Relaxed structures: Fm-3m KF(100) on I4/mcm KN3(001)

5 cells of KF(100) on 2 of KN3(001), with [031] along [1-10]; the film is strained by +2.7% and +2.7% in the plane and −0.8% along its normal. The learned potential PET-MAD placed the film on the substrate, for up to three pairs of terminations. DFT then relaxed up to 6 Å on each side of the interface, with the rest of the substrate held and the rest of the film rigid, and the same atoms of each slab alone.

The interface (35 F, 59 K and 72 N atoms), relaxed in r2SCAN+rVV10:
166
Lattice="6.0584 6.0584 0 -6.0584 6.0584 0 0 0 51.84" pbc="T T F"
N -0.828 3.86 6.548
N -0.828 9.919 6.548
N 0.84 2.202 6.562
N 0.008 3.033 6.554
N 0.84 8.26 6.562
N 0.008 9.091 6.554
K -0.003 0.003 7.975
K -3.022 3.035 7.978
K -0.003 6.061 7.975
K -3.022 9.093 7.978
N -0.829 2.196 9.689
N -0.001 3.029 9.686
N 0.827 3.861 9.685
N -0.829 8.254 9.689
N -0.001 9.087 9.686
N 0.827 9.92 9.685
N -2.197 5.228 9.768
N 3.862 5.228 9.768
N -3.026 6.061 9.779
N 3.033 6.061 9.779
N -3.857 6.891 9.775
N 2.201 6.891 9.775
K 0 0.005 11.491
K -3.031 3.033 11.492
K 3.028 3.033 11.492
K 0 6.063 11.491
N 0.836 2.193 13.234
N 0 3.029 13.234
N -0.836 3.865 13.234
N -3.865 5.223 13.234
N 2.193 5.223 13.234
N -3.029 6.058 13.234
N 3.029 6.058 13.234
N -2.193 6.894 13.234
N 3.865 6.894 13.234
N 0.836 8.252 13.234
N 0 9.088 13.234
N -0.836 9.923 13.234
K 0 0 14.961
K -3.029 3.029 14.961
K 3.029 3.029 14.961
K 0 6.058 14.961
N -0.836 2.193 16.688
N 0 3.029 16.688
N 0.836 3.865 16.688
N -2.193 5.223 16.688
N 3.865 5.223 16.688
N -3.029 6.058 16.688
N 3.029 6.058 16.688
N -3.865 6.894 16.688
N 2.193 6.894 16.688
N -0.836 8.252 16.688
N 0 9.088 16.688
N 0.836 9.923 16.688
K 0 0 18.415
K -3.029 3.029 18.415
K 3.029 3.029 18.415
K 0 6.058 18.415
N 0.836 2.193 20.142
N 0 3.029 20.142
N -0.836 3.865 20.142
N -3.865 5.223 20.142
N 2.193 5.223 20.142
N -3.029 6.058 20.142
N 3.029 6.058 20.142
N -2.193 6.894 20.142
N 3.865 6.894 20.142
N 0.836 8.252 20.142
N 0 9.088 20.142
N -0.836 9.923 20.142
K 6.046 6.046 21.879
K 0.011 6.069 21.884
K -3.012 9.099 21.885
K 3.015 9.079 21.877
N -2.191 5.239 23.476
N -3.033 6.06 23.468
N -3.874 6.881 23.459
N -0.845 2.209 23.625
N 0.003 3.024 23.62
N 0.852 3.839 23.624
N 3.847 5.208 23.591
N 3.034 6.058 23.588
N 2.221 6.909 23.589
N -0.818 8.229 23.825
N -0.005 9.081 23.805
N 0.807 9.932 23.788
K -2.93 3.312 25.413
K 0.29 5.982 25.43
K 5.793 6.111 25.437
K -3.144 8.752 25.463
N 2.554 4.988 26.755
N -1.903 5.521 26.833
N -2.985 5.975 26.82
N 3.046 6.054 26.768
N -4.071 6.424 26.79
N 3.539 7.12 26.762
F -3.594 4.256 29.544
F 4.933 5.464 29.524
F 1.257 6.736 29.529
F -2.331 7.941 29.511
K 3.723 7.92 29.541
F 0.074 3.063 29.594
K 2.47 4.285 29.553
K -1.134 5.471 29.571
K -4.782 6.718 29.558
K 0.072 9.135 29.594
K 4.915 5.5 32.148
K -2.359 7.922 32.145
K 0.069 3.071 32.173
K -3.563 4.282 32.155
F 2.495 4.29 32.161
F -1.146 5.502 32.169
F -4.773 6.705 32.163
K 1.282 6.708 32.151
F 3.702 7.915 32.157
F 0.065 9.132 32.165
F 0.069 3.074 34.779
F -3.566 4.285 34.779
K 2.492 4.285 34.779
K -1.143 5.497 34.779
F 4.916 5.497 34.779
K -4.778 6.709 34.779
F 1.281 6.709 34.779
F -2.354 7.92 34.779
K 3.704 7.92 34.779
K 0.069 9.132 34.779
K 0.069 3.074 37.397
K -3.566 4.285 37.397
F 2.492 4.285 37.397
F -1.143 5.497 37.397
K 4.916 5.497 37.397
F -4.778 6.709 37.397
K 1.281 6.709 37.397
K -2.354 7.92 37.397
F 3.704 7.92 37.397
F 0.069 9.132 37.397
F 0.069 3.074 40.015
F -3.566 4.285 40.015
K 2.492 4.285 40.015
K -1.143 5.497 40.015
F 4.916 5.497 40.015
K -4.778 6.709 40.015
F 1.281 6.709 40.015
F -2.354 7.92 40.015
K 3.704 7.92 40.015
K 0.069 9.132 40.015
K 0.079 3.082 42.637
K -3.557 4.293 42.637
F 2.491 4.288 42.649
F -1.144 5.499 42.649
K 4.925 5.505 42.637
F -4.779 6.711 42.649
K 1.29 6.716 42.637
K -2.345 7.928 42.637
F 3.703 7.923 42.649
F 0.067 9.134 42.649
F 0.068 3.071 45.238
F -3.567 4.283 45.238
F 4.915 5.494 45.238
F 1.28 6.706 45.238
F -2.355 7.918 45.238
K 2.492 4.285 45.258
K -1.143 5.497 45.258
K -4.778 6.708 45.258
K 3.703 7.92 45.258
K 0.068 9.132 45.258

The strained slab of Fm-3m KF(100) alone (35 F and 35 K atoms), relaxed in r2SCAN+rVV10:
70
Lattice="6.0584 6.0584 0 -6.0584 6.0584 0 0 0 28.8" pbc="T T F"
K 2.493 4.29 6.539
K -1.142 5.502 6.539
K -4.777 6.714 6.539
K 3.705 7.926 6.539
K 0.07 9.137 6.539
F 0.07 3.079 6.557
F -3.566 4.29 6.557
F 4.916 5.502 6.557
F 1.281 6.714 6.557
F -2.354 7.925 6.557
K 0.07 3.079 9.163
K -3.565 4.291 9.163
F 2.493 4.291 9.154
F -1.142 5.503 9.154
K 4.917 5.502 9.163
F -4.777 6.715 9.154
K 1.282 6.714 9.163
K -2.354 7.926 9.163
F 3.704 7.926 9.154
F 0.069 9.138 9.154
F 0.07 3.079 11.781
F -3.565 4.29 11.781
K 2.494 4.29 11.781
K -1.141 5.502 11.781
F 4.917 5.502 11.781
K -4.777 6.714 11.781
F 1.282 6.714 11.781
F -2.353 7.926 11.781
K 3.705 7.926 11.781
K 0.07 9.137 11.781
K 0.07 3.079 14.4
K -3.565 4.29 14.4
F 2.494 4.29 14.4
F -1.141 5.502 14.4
K 4.917 5.502 14.4
F -4.777 6.714 14.4
K 1.282 6.714 14.4
K -2.353 7.926 14.4
F 3.705 7.926 14.4
F 0.07 9.137 14.4
F 0.07 3.079 17.018
F -3.565 4.29 17.018
K 2.494 4.29 17.018
K -1.141 5.502 17.018
F 4.917 5.502 17.018
K -4.777 6.714 17.018
F 1.282 6.714 17.018
F -2.353 7.926 17.018
K 3.705 7.926 17.018
K 0.07 9.137 17.018
K 0.08 3.087 19.64
K -3.555 4.298 19.64
K 4.927 5.51 19.64
K 1.291 6.722 19.64
K -2.344 7.933 19.64
F 2.492 4.293 19.652
F -1.143 5.505 19.652
F -4.778 6.716 19.652
F 3.704 7.928 19.652
F 0.069 9.14 19.652
F 0.069 3.076 22.241
F -3.566 4.288 22.241
F 4.916 5.5 22.241
F 1.281 6.711 22.241
F -2.354 7.923 22.241
K 2.493 4.29 22.261
K -1.142 5.502 22.261
K -4.777 6.713 22.261
K 3.705 7.925 22.261
K 0.07 9.137 22.261
